Relaxed structures: Tl(0001) on Al2O3(01−12) (corundum structure)

The metal film is strained to fit the substrate, and the learned potential PET-MAD placed it. DFT then relaxed the substrate's upper half and the film's two nearest planes, with the rest of the film rigid.

The strained film alone (36 Tl atoms), relaxed in r2SCAN+rVV10:
36
Lattice="0 10.241 0 -9.5042 -5.1205 0 0 0 31.1162" pbc="T T F"
Tl -6.629 0.248 17.067
Tl -0.24 3.645 17.136
Tl -6.554 -3.182 17.183
Tl -3.443 -1.435 17.217
Tl -0.27 0.239 17.245
Tl -3.425 1.967 17.23
Tl -6.565 3.698 17.199
Tl -3.375 5.38 17.182
Tl -0.246 7.091 17.163
Tl -7.721 -1.435 19.829
Tl -7.734 1.955 19.841
Tl -4.601 0.269 19.858
Tl -1.366 1.967 19.877
Tl -4.564 3.673 19.882
Tl -7.716 5.376 19.86
Tl -1.393 5.365 19.867
Tl -4.586 7.08 19.877
Tl -1.402 8.78 19.88
Tl -6.526 -3.154 22.445
Tl -3.358 -1.447 22.445
Tl -6.526 0.26 22.445
Tl -0.19 0.26 22.445
Tl -3.358 1.967 22.445
Tl -6.526 3.674 22.445
Tl -0.19 3.674 22.445
Tl -3.358 5.381 22.445
Tl -0.19 7.087 22.445
Tl -7.582 -1.447 25.203
Tl -4.414 0.26 25.203
Tl -7.582 1.967 25.203
Tl -1.246 1.967 25.203
Tl -4.414 3.674 25.203
Tl -7.582 5.381 25.203
Tl -1.246 5.381 25.203
Tl -4.414 7.087 25.203
Tl -1.246 8.794 25.203

The substrate's slab alone (48 Al and 72 O atoms), relaxed in r2SCAN+rVV10:
120
Lattice="0 10.241 0 -9.5042 -5.1205 0 0 0 31.1162" pbc="T T F"
O -8.739 -3.668 5.5
O -7.894 -1.107 5.5
O -3.142 -1.107 5.5
O -8.739 1.453 5.5
O -3.987 1.453 5.5
O -7.894 4.013 5.5
O -3.142 4.013 5.5
O -3.987 6.573 5.5
Al -9.37 -2.001 5.905
Al -4.618 -2.001 5.905
Al -7.263 0.559 5.905
Al -2.511 0.559 5.905
Al -9.37 3.12 5.905
Al -4.618 3.12 5.905
Al -7.263 5.68 5.905
Al -2.511 5.68 5.905
O -6.199 -3.086 6.42
O -5.682 -0.525 6.42
O -6.199 2.035 6.42
O -1.447 2.035 6.42
O -5.682 4.595 6.42
O -0.93 4.595 6.42
O -1.447 7.155 6.42
O -0.93 9.716 6.42
Al -7.113 -1.644 7.186
Al -4.768 0.916 7.186
Al -0.016 0.916 7.186
Al -7.113 3.477 7.186
Al -2.361 3.477 7.186
Al -4.768 6.037 7.186
Al -0.016 6.037 7.186
Al -2.361 8.597 7.186
O -8.771 -2.384 7.635
O -7.862 0.176 7.635
O -3.11 0.176 7.635
O -8.771 2.737 7.635
O -4.019 2.736 7.635
O -7.862 5.297 7.635
O -3.11 5.297 7.635
O -4.019 7.857 7.635
O -6.391 -1.558 8.912
O -5.49 1.002 8.912
O -0.738 1.002 8.912
O -6.391 3.562 8.912
O -1.639 3.562 8.912
O -5.49 6.123 8.912
O -0.738 6.122 8.912
O -1.639 8.683 8.912
Al -9.502 -2.33 9.304
Al -4.75 -2.33 9.304
Al -7.13 0.23 9.304
Al -2.378 0.23 9.304
Al -9.502 2.791 9.304
Al -4.75 2.791 9.304
Al -7.13 5.351 9.304
Al -2.378 5.351 9.304
O -8.048 -3.448 9.998
O -8.584 -0.888 9.999
O -3.832 -0.888 9.999
O -8.048 1.672 9.998
O -3.296 1.672 9.998
O -8.584 4.233 9.999
O -3.832 4.233 9.999
O -3.296 6.793 9.998
Al -9.502 -4.566 10.691
Al -7.13 -2.006 10.691
Al -9.502 0.554 10.691
Al -4.75 0.554 10.691
Al -7.13 3.115 10.691
Al -2.378 3.115 10.691
Al -4.75 5.675 10.691
Al -2.378 8.235 10.691
O -5.49 -2.778 11.082
O -6.391 -0.217 11.082
O -1.639 -0.217 11.082
O -5.49 2.343 11.082
O -0.738 2.343 11.082
O -6.391 4.903 11.082
O -1.639 4.903 11.082
O -0.738 7.463 11.082
O -8.772 -4.512 12.359
O -7.861 -1.952 12.359
O -8.772 0.609 12.359
O -4.02 0.609 12.359
O -7.861 3.169 12.359
O -3.109 3.169 12.359
O -4.02 5.729 12.359
O -3.109 8.289 12.359
Al -7.113 -0.132 12.808
Al -2.361 -0.132 12.808
Al -4.768 2.429 12.808
Al -0.016 2.429 12.808
Al -7.113 4.989 12.808
Al -2.361 4.989 12.808
Al -4.768 7.549 12.808
Al -0.016 7.549 12.808
O -5.682 -1.25 13.573
O -6.199 1.31 13.573
O -1.447 1.31 13.573
O -5.682 3.87 13.573
O -0.93 3.87 13.573
O -6.199 6.431 13.573
O -1.447 6.431 13.573
O -0.93 8.991 13.573
Al -9.37 -4.895 14.088
Al -7.263 -2.335 14.088
Al -9.37 0.226 14.088
Al -4.618 0.226 14.088
Al -7.263 2.786 14.088
Al -2.511 2.786 14.088
Al -4.618 5.346 14.088
Al -2.511 7.906 14.088
O -8.739 -3.228 14.493
O -7.894 -0.667 14.493
O -3.142 -0.667 14.493
O -8.739 1.893 14.493
O -3.987 1.893 14.493
O -7.894 4.453 14.493
O -3.142 4.453 14.493
O -3.987 7.014 14.493

The strained film alone (36 Tl atoms), relaxed in r2SCAN+rVV10:
36
Lattice="0 10.241 0 -9.5042 -5.1205 0 0 0 31.1162" pbc="T T F"
Tl -6.636 -3.176 17.017
Tl -3.468 -1.469 17.017
Tl -6.636 0.238 17.017
Tl -0.3 0.238 17.017
Tl -3.468 1.944 17.017
Tl -6.636 3.651 17.017
Tl -0.3 3.651 17.017
Tl -3.468 5.358 17.017
Tl -0.3 7.065 17.017
Tl -7.736 -1.47 19.672
Tl -4.568 0.237 19.672
Tl -7.736 1.944 19.672
Tl -1.4 1.944 19.672
Tl -4.568 3.651 19.672
Tl -7.736 5.357 19.672
Tl -1.4 5.357 19.672
Tl -4.568 7.064 19.672
Tl -1.4 8.771 19.672
Tl -6.563 -3.172 22.231
Tl -3.395 -1.466 22.231
Tl -6.563 0.241 22.231
Tl -0.227 0.241 22.231
Tl -3.395 1.948 22.231
Tl -6.563 3.655 22.231
Tl -0.227 3.655 22.231
Tl -3.395 5.362 22.231
Tl -0.227 7.069 22.231
Tl -7.619 -1.466 24.99
Tl -4.451 0.241 24.99
Tl -7.619 1.948 24.99
Tl -1.283 1.948 24.99
Tl -4.451 3.655 24.99
Tl -7.619 5.362 24.99
Tl -1.283 5.362 24.99
Tl -4.451 7.069 24.99
Tl -1.283 8.775 24.99
